Relaxed structures: amorphous Si81N14O5 at 2.511 g/cm³

A learned potential made each cell by melting and quenching, and DFT then relaxed it at 0 K.

A cell of the glass, at a fixed density (14 N, 5 O and 81 Si atoms), relaxed in r2SCAN+rVV10:
100
Lattice="11.9043 0 0 0 11.9043 0 0 0 11.9043" pbc="T T T"
Si 4.316 1.691 0.071
Si 2.381 2.962 0.066
Si 7.511 0.256 0.647
Si 9.901 0.454 0.706
Si 10.369 4.168 0.837
O 8.829 3.475 0.92
Si 7.229 8.19 0.85
Si 11.671 2.063 1
Si 3.381 8.554 0.956
Si 0.984 5.657 1.312
Si 0.622 9.576 1.276
Si 2.691 10.752 1.376
Si 5.254 3.268 1.683
Si 9.452 8.476 1.681
Si 5.364 8.587 2.135
Si 2.18 3.889 2.212
Si 1.622 7.65 2.18
Si 10.619 10.625 2.153
O 6.664 2.689 2.365
Si 8.097 3.447 2.36
Si 11.096 5.3 2.719
O 7.82 4.944 2.871
Si 7.11 11.86 2.925
Si 1.195 1.859 2.97
Si 4.156 4.72 3.171
Si 8.453 10.033 3.18
O 9.026 2.591 3.372
Si 3.125 11.888 3.435
Si 10.128 7.209 3.522
Si 5.285 10.514 3.515
Si 4.625 7.05 3.645
Si 8.31 5.864 4.149
Si 8.397 1.404 4.337
Si 2.461 7.974 4.277
Si 11.329 10.539 4.373
Si 1.868 10.253 4.516
Si 11.588 4.564 4.902
Si 6.625 7.178 4.926
Si 0.15 2.281 5.03
Si 8.301 8.877 5.172
Si 10.409 0.611 5.263
O 7.401 2.214 5.393
Si 4.386 4.169 5.436
Si 4.344 0.641 5.523
N 1.256 5.152 5.504
Si 10.636 8.475 5.549
Si 5.806 2.377 5.797
Si 5.525 10.549 5.879
Si 9.486 4.978 5.992
Si 1.892 6.677 6.141
N 1.378 2.39 6.281
Si 2.123 3.963 6.404
Si 5.682 5.832 6.492
Si 2.065 10.228 6.8
Si 7.687 10.349 6.826
N 3.611 1.084 7.09
Si 9.569 11.724 7.234
Si 9.614 6.976 7.31
Si 3.986 7.19 7.26
Si 1.936 1.226 7.434
Si 0.427 8.659 7.354
N 1.134 11.626 7.375
N 0.913 7.039 7.566
Si 4.236 9.568 7.584
Si 4.888 1.978 7.907
Si 8.892 3.727 8.004
N 1.824 4.479 8.05
Si 6.921 4.987 8.249
Si 8.14 8.573 8.324
Si 11.613 11.179 8.276
Si 0.678 5.676 8.636
Si 8.594 1.339 8.718
N 0.098 9.548 8.833
N 4.158 3.232 8.872
Si 10.275 5.388 8.952
Si 6.366 0.731 9.149
N 1.803 1.845 9.052
Si 2.488 3.416 9.215
Si 6.758 7.04 9.398
Si 4.427 6.763 9.472
Si 5.098 4.507 9.583
N 11.483 0.303 9.651
Si 5.272 10.581 9.78
Si 9.083 9.758 10.117
Si 1.2 9.602 10.222
Si 9.894 0.106 10.302
Si 1.077 0.844 10.261
N 1.943 11.221 10.411
N 2.282 4.18 10.734
Si 2.804 7.832 10.723
Si 1.531 5.782 10.887
Si 6.48 1.886 11.166
Si 9.926 5.995 11.196
Si 3.521 11.41 11.237
Si 7.099 10.084 11.326
Si 7.557 6.219 11.447
Si 10.473 8.368 11.43
N 0.131 9.172 11.538
Si 6.172 4.196 11.597
N 1.019 1.829 11.684

A cell of the glass, at a fixed density (14 N, 5 O and 81 Si atoms), relaxed in r2SCAN+rVV10:
100
Lattice="11.9043 0 0 0 11.9043 0 0 0 11.9043" pbc="T T T"
Si 11.679 4.776 0.088
Si 5.083 1.042 0.309
N 0.953 3.648 0.648
Si 0.872 7.653 0.634
Si 5.149 10.447 0.826
Si 1.733 11.229 0.901
Si 9.435 3.325 1.045
Si 7.302 0.951 1.117
Si 10.659 1.151 1.132
Si 2.882 1.292 1.244
Si 4.704 3.391 1.178
Si 3 6.659 1.239
N 10.394 4.809 1.258
Si 9.968 10.649 1.534
Si 9.592 6.34 1.743
Si 5.095 7.625 1.738
Si 6.536 4.517 1.871
Si 1.542 3.213 2.238
Si 11.388 7.502 2.516
Si 7.821 2.76 2.609
Si 7.938 11.119 2.565
Si 4.716 9.577 2.995
Si 1.277 10.383 2.991
Si 3.603 3.65 3.207
Si 6.094 6.189 3.348
Si 11.058 9.633 3.328
Si 11.064 1.508 3.463
Si 3.33 1.419 3.645
Si 2.534 6.578 3.563
Si 8.416 6.465 3.733
Si 0.117 3.637 4.027
Si 2.723 8.924 4.027
Si 1.189 0.516 4.066
Si 0.314 6.043 4.099
Si 6.633 10.015 4.209
Si 9.213 0.187 4.302
Si 4.26 5.432 4.634
Si 7.754 1.925 4.854
Si 8.182 8.47 4.922
N 4.133 1.253 5.183
Si 9.922 10.048 5.33
Si 9.106 5.327 5.679
Si 5.682 1.316 5.986
Si 1.238 3.25 6.081
Si 2.306 9.616 6.24
Si 0.007 6.632 6.322
Si 1.408 11.754 6.257
Si 2.914 1.573 6.445
Si 9.073 3.1 6.353
Si 6.191 11.002 6.372
N 7.593 5.672 6.531
N 10.309 6.066 6.749
Si 7.291 7.362 6.817
Si 4.001 5.766 6.972
Si 11.203 2.54 7.308
Si 1.67 5.257 7.26
Si 4.269 10 7.375
Si 5.117 7.803 7.612
Si 0.683 8.513 7.572
Si 10.721 10.048 7.559
Si 7.6 4.372 7.703
Si 11.639 0.29 7.757
Si 4.593 2.081 7.986
N 8.401 7.63 8.117
Si 5.305 4.27 8.283
Si 9.561 6.358 8.302
Si 7.34 10.906 8.481
Si 8.838 9.181 8.748
O 8.497 0.097 8.934
N 8.787 4.912 8.923
N 1.002 5.082 8.899
N 1.338 7.865 9.143
Si 0.247 3.547 9.254
Si 3.121 10.943 9.334
N 10.69 6.979 9.417
O 6.118 11.323 9.531
Si 1.165 0.593 9.576
O 9.401 2.294 9.633
Si 0.416 6.501 9.743
O 6.784 1.932 9.753
Si 2.768 8.607 9.825
Si 5.432 0.921 9.85
N 1.381 2.352 9.903
Si 4.993 7.608 9.933
Si 8.235 1.263 10.034
Si 9.431 3.86 10.118
Si 5.336 5.316 10.357
N 11.071 4.082 10.521
Si 9.921 8.187 10.492
Si 2.115 2.883 11.427
Si 11.88 11.757 11.421
N 8.475 3.837 11.531
N 0.42 6.306 11.473
O 8.2 0.746 11.592
Si 3.509 4.767 11.636
Si 3.197 10.022 11.56
Si 7.315 5.149 11.688
Si 6.276 8.518 11.801
Si 11.308 9.517 11.767
Si 8.311 7.271 11.897

A cell of the glass, at a fixed density (14 N, 5 O and 81 Si atoms), relaxed in r2SCAN+rVV10:
100
Lattice="11.9043 0 0 0 11.9043 0 0 0 11.9043" pbc="T T T"
Si 1.769 0.44 0.158
Si 7.508 1.763 0.362
Si 3.883 11.405 0.382
Si 10.781 4.935 0.524
Si 10.751 7.32 0.455
Si 6.644 5.358 0.72
Si 6.802 7.701 0.96
Si 7.503 11.393 1.012
Si 10.442 11.577 1.034
Si 0.806 8.482 1.09
Si 3.166 6.225 1.161
Si 0.613 10.74 1.5
Si 8.664 4.759 1.668
Si 1.93 2.167 1.818
Si 4.63 8.146 1.822
N 9.013 10.913 1.765
Si 4.313 2.544 1.864
Si 10.36 1.846 1.991
Si 0.083 3.621 2.032
Si 4.763 4.782 2.021
Si 8.925 7.614 2.107
Si 8.154 2.628 2.393
Si 4.092 10.412 2.514
Si 1.811 7.298 2.85
N 8.807 6.029 2.884
Si 6.254 11.37 2.977
Si 6.068 1.801 3.276
N 9.469 8.701 3.355
Si 9.096 10.387 3.379
Si 1.852 10.941 3.504
Si 3.926 7.536 3.938
Si 1.39 1.255 3.996
Si 10.827 0.97 4.076
N 7.551 10.805 4.069
N 10.453 11.152 4.125
Si 0.281 4.391 4.301
Si 4.333 5.235 4.254
Si 8.433 5.603 4.539
Si 0.223 6.737 4.523
Si 10.051 7.926 4.811
N 1.106 10.148 4.927
Si 9.113 1.976 5.437
Si 2.508 4.102 5.358
Si 10.077 4.132 5.413
N 8.635 7.106 5.382
Si 11.37 10.496 5.406
Si 6.592 1.67 5.529
Si 6.262 5.155 5.556
Si 7.087 10.678 5.735
Si 4.705 8.778 5.82
N 5.943 0.061 5.976
Si 2.652 1.803 6.012
N 6.428 9.108 5.97
N 10.466 9.13 5.988
N 3.719 10.202 6.07
Si 2.053 9.674 6.312
Si 1.423 7.362 6.504
Si 7.438 7.735 6.454
Si 4.261 11.828 6.474
N 6.295 6.497 6.695
N 8.422 10.877 6.815
Si 5.936 3.363 6.959
Si 11.307 0.103 7.242
Si 2.885 5.583 7.199
Si 9.062 0.552 7.257
Si 4.725 7.053 7.32
Si 9.447 9.566 7.353
Si 10.718 5.005 7.467
N 8.407 8.259 7.789
Si 1.085 1.593 7.853
Si 3.968 2.807 8.16
Si 0.146 6.769 8.398
Si 1.375 10.352 8.541
Si 4.185 0.526 8.699
Si 0.172 3.563 8.706
Si 7.276 3.745 8.759
Si 7.872 1.594 8.917
Si 9.047 5.123 9.03
Si 10.948 10.156 9.101
Si 1.717 5.213 9.229
O 2.281 9.129 9.204
Si 8.673 7.415 9.309
Si 2.042 0.39 9.633
Si 5.223 7.406 9.56
O 5.571 5.835 9.692
Si 6.18 0.327 9.801
Si 10.791 7.941 10.023
Si 10.46 3.77 10.426
Si 4.027 3.252 10.546
Si 5.981 4.491 10.544
O 3.897 7.627 10.474
Si 9.262 1.783 10.709
Si 7.052 8.361 10.656
Si 2.926 8.882 10.669
Si 7.55 10.601 10.74
Si 9.835 11.434 10.694
O 3.823 10.138 11.184
Si 2.408 4.732 11.402
O 1.737 8.414 11.633
Si 5.164 1.478 11.712

A cell of the glass, at a fixed density (14 N, 5 O and 81 Si atoms), relaxed in r2SCAN+rVV10:
100
Lattice="11.9043 0 0 0 11.9043 0 0 0 11.9043" pbc="T T T"
Si 4.964 10.99 0.009
Si 2.46 1.463 0.073
Si 11.898 5.284 0.313
N 5.725 0.626 0.456
Si 2.738 10.976 0.723
N 5.204 3.417 0.776
Si 6.944 3.75 0.857
Si 7.952 5.869 0.91
Si 5.703 8.936 0.875
Si 4.602 1.825 1.072
Si 4.087 4.715 1.152
O 0.829 8.272 1.319
Si 2.461 8.632 1.36
Si 8.921 0.373 1.547
Si 9.263 9.983 1.617
Si 10.17 5.624 1.761
Si 10.833 1.728 1.92
Si 1.853 4.882 2.081
O 10.764 9.681 2.266
Si 11.623 8.32 2.516
O 10.646 7.021 2.595
Si 4.959 5.945 2.869
Si 7.159 6.823 2.891
Si 9.827 3.712 3.044
Si 2.853 6.885 2.971
Si 7.535 3.138 3.058
Si 5.621 9.669 3.086
Si 7.835 9.044 3.194
Si 4.303 1.692 3.361
Si 7.805 0.907 3.514
Si 11.896 0.5 3.773
Si 5.36 3.798 3.897
Si 5.764 11.844 3.858
N 0.429 8.767 3.993
Si 1.404 3.575 4.135
O 7.832 5.992 4.174
Si 2.2 1.262 4.297
Si 11.482 10.202 4.586
Si 1.815 8.015 4.721
Si 11.116 3.811 4.967
Si 9.268 9.405 5.013
Si 4.662 8.944 5.109
N 2.935 9.301 5.186
N 2.811 0.343 5.748
Si 8.69 1.11 5.672
Si 10.962 1.587 5.712
Si 7.661 6.116 5.816
Si 4.651 4.587 5.951
N 0.468 10.532 6.029
Si 5.852 10.831 6.014
Si 2.358 4.37 6.107
Si 5.385 6.849 6.117
Si 2.223 10.622 6.071
O 7.909 4.579 6.348
Si 9.506 7.456 6.31
Si 1.308 6.446 6.442
Si 11.029 5.602 6.542
Si 8.199 10.827 6.547
Si 4.372 0.669 6.579
Si 7.702 2.986 6.824
Si 5.42 2.756 7.161
N 2.153 10.183 7.73
Si 0.425 10.389 7.741
Si 11.294 1.361 8.059
N 8.921 10.346 8.11
Si 1.941 3.174 8.196
Si 4.573 7.095 8.256
Si 9.78 8.741 8.253
N 11.503 9.049 8.429
Si 2.161 6.968 8.51
N 0.31 2.705 8.622
N 0.023 11.788 8.644
Si 10.358 4.73 8.712
Si 4.313 0.364 8.837
Si 8.884 2.833 8.844
N 9.687 1.243 8.867
Si 3.067 10.413 9.143
Si 9.052 11.556 9.393
Si 5.382 3.165 9.481
Si 5.532 5.486 9.647
Si 9.486 6.713 9.584
Si 4.861 8.923 9.587
Si 2.016 4.99 9.692
Si 0.629 8.309 9.678
Si 3.33 2.134 9.846
Si 5.954 10.998 9.781
Si 0.032 3.798 10.224
N 7.519 11.637 10.24
Si 11.733 11.619 10.407
Si 7.439 6.458 10.606
N 10.14 10.874 10.566
Si 7.401 2.861 10.652
Si 1.554 10.151 10.842
Si 3.742 5.719 11.081
Si 11.074 7.317 11.148
Si 7.347 8.667 11.149
Si 9.65 9.351 11.345
Si 3.937 7.987 11.568
Si 7.351 0.804 11.664
Si 0.125 1.836 11.7

A cell of the glass, at a fixed density (14 N, 5 O and 81 Si atoms), relaxed in r2SCAN+rVV10:
100
Lattice="11.9043 0 0 0 11.9043 0 0 0 11.9043" pbc="T T T"
Si 8.702 1.311 0.03
N 9.124 9.163 0.229
Si 2.579 1.023 0.313
N 10.317 0.87 0.597
Si 0.453 9.046 0.594
Si 4.259 4.635 0.672
Si 8.019 10.446 0.675
Si 4.781 10.324 0.751
Si 5.376 6.671 0.851
Si 7.049 2.461 1.207
Si 0.879 6.774 1.167
N 6.44 10.026 1.18
Si 8.209 4.469 1.417
Si 9.826 9.252 1.811
Si 0.825 3.471 1.866
Si 4.152 8.285 1.86
N 11.437 9.773 1.892
Si 3.954 0.218 2.089
Si 10.72 1.439 2.19
N 11.084 3.135 2.324
N 8.802 10.555 2.265
Si 6.854 5.978 2.514
N 0.28 0.572 2.629
N 9.547 7.788 2.608
Si 10.903 6.661 2.704
Si 6.238 9.109 2.667
Si 10.037 4.463 2.777
Si 5.39 1.926 2.88
Si 4.029 3.839 2.899
Si 1.692 1.544 2.954
Si 0.122 10.819 3.104
N 9.425 1.124 3.309
Si 1.939 4.945 3.259
Si 2.802 7.208 3.434
Si 8.012 7.736 3.429
N 1.594 10.229 3.72
Si 9.215 11.345 3.719
Si 3.034 11.184 4.036
Si 5.606 4.972 4.195
N 10.792 10.798 4.308
Si 5.034 9.996 4.408
Si 1.512 8.712 4.615
Si 8.799 2.004 4.697
Si 9.226 4.236 4.946
Si 11.615 7.25 4.85
Si 2.863 1.402 5.013
Si 6.463 1.905 4.969
Si 4.278 6.513 5.225
Si 0.683 5.171 5.296
Si 6.08 11.619 5.54
Si 8.038 8.446 5.687
Si 8.184 10.825 5.72
Si 7.131 4.482 5.917
Si 5.633 8.284 5.868
Si 11.226 11.248 5.945
Si 1.172 0.731 6.495
Si 10.845 4.227 6.601
Si 10.111 7.763 6.604
Si 9.475 0.914 6.678
N 3.453 6.18 6.755
Si 1.819 9.144 6.867
Si 2.077 5.181 7.053
Si 5.988 1.944 7.329
O 2.501 3.622 7.406
N 5.021 8.286 7.5
Si 11.395 9.54 7.519
Si 4.993 11.698 7.54
Si 11.528 2.141 7.558
Si 2.658 11.17 7.634
Si 3.422 7.656 7.724
O 5.085 3.224 7.863
Si 7.439 5.795 7.897
Si 9.827 5.9 7.982
O 1.225 5.768 8.33
Si 8.101 1.626 8.478
Si 3.608 3.26 8.527
Si 6.344 8.011 8.648
Si 6.355 10.339 8.917
O 3.332 1.844 9.283
Si 10.374 10.488 9.506
O 3.542 4.439 9.625
Si 8.201 11.46 9.637
Si 2.674 10.188 9.799
Si 11.461 2.251 9.933
Si 6.592 5.008 9.979
Si 1.125 6.224 9.958
Si 2.978 7.773 9.989
Si 9.194 2.851 10.207
Si 10.548 6.443 10.206
Si 5.303 6.977 10.489
Si 4.754 10.96 10.454
Si 4.268 1.356 10.606
Si 2.556 4.686 10.975
Si 10.361 8.701 10.989
Si 11.269 0.222 11.073
Si 8.755 5.014 11.079
Si 5.686 3.17 11.314
N 8.049 11.696 11.39
Si 1.242 2.893 11.532
Si 1.379 11.007 11.55

A cell of the glass, at a fixed density (14 N, 5 O and 81 Si atoms), relaxed in r2SCAN+rVV10:
100
Lattice="11.9043 0 0 0 11.9043 0 0 0 11.9043" pbc="T T T"
Si 5.365 1.161 0.089
Si 10.585 5.876 0.135
Si 9.531 10.641 0.126
Si 8.577 2.189 0.325
Si 6.486 9.932 0.272
Si 7.267 7.762 0.368
Si 5.576 4.398 0.635
Si 2.659 10.118 0.725
Si 3.239 4.654 1.05
Si 9.458 7.82 0.988
Si 4.688 11.17 1.197
N 11.658 1.044 1.298
Si 2.924 6.932 1.387
Si 6.542 2.466 1.603
Si 6.341 6.253 1.783
N 9.593 11.164 1.811
Si 9.989 0.977 1.866
Si 11.375 5.197 2.262
Si 0.953 0.517 2.479
N 9.707 8.537 2.541
Si 1.203 10.106 2.638
Si 3.27 1.02 2.683
O 7.515 5.759 2.807
Si 2.772 3.31 2.875
Si 1.023 6.839 2.858
Si 4.699 7.356 2.883
Si 6.365 10.837 2.897
Si 8.858 10.047 2.952
O 8.643 3.37 3.221
O 10.05 5.592 3.198
Si 11.363 8.57 3.214
Si 0.522 3.56 3.475
Si 8.625 4.944 3.597
Si 6.076 1.233 3.653
Si 9.406 2.048 3.922
Si 4.947 9.43 4.065
Si 2.653 9.51 4.42
N 9.159 10.064 4.647
Si 0.556 1.238 4.693
Si 4.268 6.128 4.781
Si 3.636 3.891 4.948
Si 2.174 7.17 4.88
Si 2.834 0.65 5.006
O 8.274 5.026 5.161
Si 7.776 1.002 5.276
Si 10.562 9.233 5.35
Si 4.702 1.963 5.528
Si 0.125 4.697 5.544
Si 10.853 2.707 5.604
Si 8.087 10.622 5.907
Si 11.867 11.148 5.972
Si 6.064 9.346 6.158
Si 5.756 7.011 6.345
Si 7.854 5.955 6.435
Si 2.104 10.465 6.43
Si 1.954 3.901 6.693
Si 9.647 7.419 6.853
Si 1.867 7.484 7.171
Si 7.716 1.717 7.512
Si 11.205 5.801 7.478
N 1.582 9.131 7.532
Si 9.988 2.136 7.728
Si 4.759 3.233 7.693
O 7.797 4.882 7.669
Si 11.666 0.549 7.875
Si 4.089 7.013 7.97
Si 1.44 2.148 8.24
N 0.688 6.615 8.154
Si 8.801 10.368 8.207
Si 3.327 11.281 8.245
Si 5.361 10.19 8.301
Si 6.888 3.709 8.417
Si 3.178 4.938 8.393
Si 3.643 1.564 8.757
Si 7.08 11.775 8.773
Si 8.85 8.106 8.929
Si 10.46 4.011 9.081
Si 1.372 9.38 9.216
Si 10.76 10.987 9.374
N 11.634 9.499 9.627
N 2.226 10.835 9.56
Si 5.005 8.277 9.73
Si 1.118 6.504 9.833
N 2.237 5.139 9.915
Si 7.009 7.111 10.055
N 1.948 7.996 10.103
Si 0.232 2.818 10.225
Si 10.698 8.266 10.372
Si 6.863 4.77 10.541
N 11.544 6.72 10.792
Si 7.375 0.554 10.953
Si 3.375 1.786 11.01
N 10.459 11.659 10.981
Si 2.117 3.837 11.11
Si 9.106 4.246 11.056
Si 2.021 11.742 11.061
Si 3.173 8.242 11.321
Si 11.797 0.788 11.465
N 7.836 10.871 11.644
N 10.105 9.025 11.812
